Relaxed crystal structures

Ba3Pt4As4 (Immm), relaxed in r2SCAN:
{"group": "Immm", "cell": {"a": 14.641, "b": 6.97, "c": 4.908}, "sites": [["Ba", "2d", 0.5, 0, 0.5], ["Ba", "4e", 0.1263, 0, 0], ["Pt", "8n", 0.3369, 0.1893, 0], ["As", "4f", 0.231, 0.5, 0], ["As", "4h", 0, 0.187, 0.5]]}

Er3Pt2Si3 (Cmcm), relaxed in r2SCAN:
{"group": "Cmcm", "cell": {"a": 4.239, "b": 10.207, "c": 14.041}, "sites": [["Er", "4c", 0, 0.1283, 0.25], ["Er", "8f", 0, 0.4068, 0.1106], ["Pt", "8f", 0, 0.3072, 0.6019], ["Si", "4c", 0, 0.8328, 0.25], ["Si", "8f", 0, 0.1122, 0.035]]}

SmTh3Pt12 (P4/mmm), relaxed in r2SCAN:
{"group": "P4/mmm", "cell": {"a": 4.197, "c": 16.763}, "sites": [["Sm", "1a", 0, 0, 0], ["Th", "1b", 0, 0, 0.5], ["Th", "2g", 0, 0, 0.246], ["Pt", "1c", 0.5, 0.5, 0], ["Pt", "1d", 0.5, 0.5, 0.5], ["Pt", "2h", 0.5, 0.5, 0.2496], ["Pt", "4i", 0, 0.5, 0.1239], ["Pt", "4i", 0, 0.5, 0.3744]]}

Pt (Fm-3m), relaxed in PBEsol:
{"group": "Fm-3m", "cell": {"a": 3.918}, "sites": [["Pt", "4a", 0, 0, 0]]}
